Relaxed surfaces of Hf2WSi2 (P4/mbm)

Miller indices refer to the conventional cell with roughly a = 6.7 Å, c = 3.8 Å. A slab's termination, or an adsorbate's site, needn't be the most stable one. Unless it was free, the lattice is the bulk crystal's, which may come from another functional.

A (001) slab (12 Hf, 12 Si and 6 W atoms), relaxed in RPBE with the first 14 atoms held:
30
Lattice="6.7029 0 0 0 6.7029 0 0 0 24.4723" pbc="T T F"
Hf 2.198 1.153 6.327
Hf 5.549 2.198 6.327
Hf 1.153 4.505 6.327
Hf 4.505 5.549 6.327
W 0 0 8.143
Si 4.206 0.855 8.144
Si 0.855 2.496 8.144
W 3.351 3.351 8.143
Si 5.848 4.206 8.144
Si 2.496 5.848 8.144
Hf 2.183 1.168 10.039
Hf 5.535 2.183 10.039
Hf 1.168 4.52 10.039
Hf 4.52 5.535 10.039
W 0 0 11.948
Si 4.207 0.856 11.936
Si 0.856 2.496 11.936
W 3.351 3.351 11.948
Si 5.847 4.207 11.936
Si 2.496 5.847 11.936
Hf 2.179 1.173 13.85
Hf 5.53 2.179 13.85
Hf 1.173 4.524 13.85
Hf 4.524 5.53 13.85
W 0 0 15.415
W 3.351 3.351 15.415
Si 4.235 0.884 15.824
Si 0.884 2.468 15.824
Si 5.819 4.235 15.824
Si 2.468 5.819 15.824

A (001) slab with H added as an adsorbate (1 H, 12 Hf, 12 Si and 6 W atoms), relaxed in RPBE with the first 16 atoms held:
31
Lattice="6.7029 0 0 0 6.7029 0 0 0 24.4723" pbc="T T F"
Si 4.235 0.884 6.156
Si 0.884 2.468 6.156
Si 5.819 4.235 6.156
Si 2.468 5.819 6.156
W 0 0 6.563
W 3.351 3.351 6.563
Hf 2.18 1.171 8.127
Hf 5.531 2.18 8.127
Hf 1.171 4.523 8.127
Hf 4.523 5.531 8.127
W 0 0 10.039
Si 4.211 0.86 10.039
Si 0.86 2.492 10.039
W 3.351 3.351 10.039
Si 5.843 4.211 10.039
Si 2.492 5.843 10.039
Hf 2.184 1.168 11.942
Hf 5.544 2.183 11.937
Hf 1.169 4.511 11.937
Hf 4.509 5.545 11.931
Si 4.213 0.853 13.832
Si 5.843 4.211 13.794
Si 2.499 5.842 13.833
W 0.005 0.002 13.855
Si 0.851 2.5 13.857
W 3.35 3.347 13.855
Hf 4.522 5.534 15.647
Hf 2.213 1.14 15.652
Hf 5.505 2.242 15.658
Hf 1.109 4.549 15.657
H 5.942 4.113 16.673

A (001) slab with H added as an adsorbate (1 H, 12 Hf, 12 Si and 6 W atoms), relaxed in RPBE with the first 16 atoms held:
31
Lattice="6.7029 0 0 0 6.7029 0 0 0 24.4723" pbc="T T F"
Si 4.235 0.884 6.156
Si 0.884 2.468 6.156
Si 5.819 4.235 6.156
Si 2.468 5.819 6.156
W 0 0 6.563
W 3.351 3.351 6.563
Hf 2.18 1.171 8.127
Hf 5.531 2.18 8.127
Hf 1.171 4.523 8.127
Hf 4.523 5.531 8.127
W 0 0 10.039
Si 4.211 0.86 10.039
Si 0.86 2.492 10.039
W 3.351 3.351 10.039
Si 5.843 4.211 10.039
Si 2.492 5.843 10.039
Hf 2.185 1.167 11.937
Hf 5.545 2.193 11.936
Hf 1.158 4.51 11.936
Hf 4.518 5.536 11.937
Si 4.211 0.86 13.803
Si 2.492 5.843 13.803
W 0 0 13.855
Si 0.86 2.491 13.856
W 3.351 3.351 13.855
Si 5.843 4.212 13.856
Hf 2.244 1.107 15.644
Hf 4.459 5.595 15.644
Hf 5.535 2.183 15.656
Hf 1.168 4.519 15.656
H 0 3.351 16.879

A (001) slab with H added as an adsorbate (1 H, 12 Hf, 12 Si and 6 W atoms), relaxed in RPBE with the first 16 atoms held:
31
Lattice="6.7029 0 0 0 6.7029 0 0 0 24.4723" pbc="T T F"
Si 4.235 0.884 6.156
Si 0.884 2.468 6.156
Si 5.819 4.235 6.156
Si 2.468 5.819 6.156
W 0 0 6.563
W 3.351 3.351 6.563
Hf 2.18 1.171 8.127
Hf 5.531 2.18 8.127
Hf 1.171 4.523 8.127
Hf 4.523 5.531 8.127
W 0 0 10.039
Si 4.211 0.86 10.039
Si 0.86 2.492 10.039
W 3.351 3.351 10.039
Si 5.843 4.211 10.039
Si 2.492 5.843 10.039
Hf 2.192 1.164 11.937
Hf 5.539 2.192 11.937
Hf 1.164 4.511 11.937
Hf 4.511 5.539 11.937
Si 4.213 0.852 13.831
Si 0.852 2.49 13.831
Si 5.851 4.213 13.831
Si 2.49 5.851 13.831
W 0 0 13.888
W 3.351 3.351 13.861
Hf 2.234 1.183 15.647
Hf 5.52 2.234 15.647
Hf 1.183 4.469 15.647
Hf 4.469 5.52 15.647
H 0 0 15.764
